Relaxed surfaces of Hf6C3N4 (R3)

Miller indices refer to the conventional cell with roughly a = 8.5 Å, c = 7.9 Å. A slab's termination, or an adsorbate's site, needn't be the most stable one. Unless it was free, the lattice is the bulk crystal's, which may come from another functional.

A (3-2-12) slab (15 C, 30 Hf and 20 N atoms), relaxed in r2SCAN with the first 13 atoms held:
65
Lattice="7.2281 0 0 -1.4613 10.1312 0 0 0 24.4503" pbc="T T F"
C 5.79 2.863 12.074
Hf 5.121 0.769 12.244
N 2.857 1.431 12.2
Hf 0.669 2.143 12.158
C 1.366 4.207 12.247
C -0.148 7.305 12.199
Hf 4.986 7.91 12.186
N 2.95 8.819 12.193
Hf 0.632 9.392 12.183
Hf 3.641 3.655 12.288
Hf -0.665 5.064 12.27
N 4.461 5.711 12.251
N 7.206 0.035 12.376
C 7.2 0.009 7.392
Hf 5.09 0.784 7.72
Hf 0.779 2.16 7.731
C 1.231 4.437 7.673
Hf 6.397 4.982 7.731
Hf 2.178 6.438 7.661
N 2.873 8.675 7.7
C 2.813 1.274 7.763
N 5.915 2.841 7.786
N 4.361 5.996 7.755
N -0.066 7.267 7.754
Hf 5.06 8.057 7.785
Hf 0.677 9.393 7.754
C 2.159 6.487 9.759
C 4.963 0.783 9.896
Hf 2.841 1.444 9.882
N 0.787 2.292 9.91
Hf 5.71 2.848 9.9
Hf 1.491 4.378 9.896
N 6.461 5.055 9.869
Hf 4.258 5.754 9.888
N 0.83 9.321 9.929
Hf 0.017 7.267 9.989
C 5.006 7.871 9.973
Hf 2.945 8.705 9.991
N 3.581 3.658 10.116
C 0.731 9.374 14.339
Hf 2.941 1.413 14.546
C 3.497 3.694 14.522
Hf 1.387 4.286 14.453
N -0.68 5.167 14.485
Hf 4.274 5.755 14.492
Hf 0.046 7.287 14.533
N 5.064 7.937 14.55
Hf 2.814 8.66 14.459
Hf 0.016 0.035 14.573
C 4.981 0.581 14.556
N 0.818 2.1 14.589
N 2.159 6.535 14.719
Hf 6.494 4.977 16.626
C 7.046 0.081 16.717
Hf 4.946 0.641 16.726
N 2.943 1.638 16.652
Hf 0.616 2.121 16.692
Hf 3.662 3.606 16.697
N 1.37 4.264 16.711
C 4.307 5.764 16.716
C -0.057 7.035 16.736
Hf 5.155 7.972 16.732
N 3.046 8.573 16.719
Hf 2.153 6.631 16.785
N 5.76 2.888 17.004

A (02-21) slab (12 C, 24 Hf and 16 N atoms), relaxed in r2SCAN with the first 20 atoms held:
52
Lattice="7.2281 0 0 -2.1527 6.9001 0 0 0 27.8544" pbc="T T F"
C 2.828 2.388 11.635
Hf 2.969 4.684 11.575
Hf 2.833 0.183 11.952
N 0.704 4.799 12.228
Hf 0.797 2.455 12.49
N 0.797 0.272 12.858
Hf -1.484 4.916 12.931
N 5.922 2.543 13.131
Hf 5.707 0.344 13.426
C 3.638 5.075 13.638
N 3.592 0.233 14.216
Hf 1.488 4.946 14.449
C 1.314 2.764 14.71
Hf 1.507 0.442 14.933
C -0.786 5.047 14.993
Hf -0.781 2.841 15.31
N 6.471 0.557 15.586
Hf 4.411 5.114 15.848
N 4.411 2.931 16.216
Hf 4.283 0.674 16.289
N 1.266 1.71 7.676
Hf -0.927 6.585 7.844
C -0.864 4.382 8.062
C 4.246 6.623 8.249
Hf 6.557 2.112 8.262
Hf 4.366 4.41 8.801
N 4.379 2.128 8.967
Hf 2.361 6.782 9.24
Hf 2.18 2.189 9.469
N 2.259 4.544 9.477
N 0.173 6.808 9.718
Hf 0.067 4.598 10
C 0.017 2.412 10.291
N 5.027 4.497 10.854
Hf 5.13 2.31 11.114
C 4.949 0.095 11.345
N 2.293 5.198 16.492
Hf 2.098 2.974 16.73
C 2.196 0.803 17.002
N -0.006 2.891 17.602
Hf -0.059 0.68 17.826
C 4.898 5.407 18.135
C 4.95 0.773 18.376
Hf 5.03 3.155 18.419
Hf 2.687 5.435 18.55
N 2.792 3.196 18.87
Hf 2.889 0.91 19.054
Hf 0.651 3.174 19.563
N 0.817 5.608 19.554
N 0.88 0.976 19.731
Hf -1.18 5.652 20.006
C 5.949 3.601 20.279
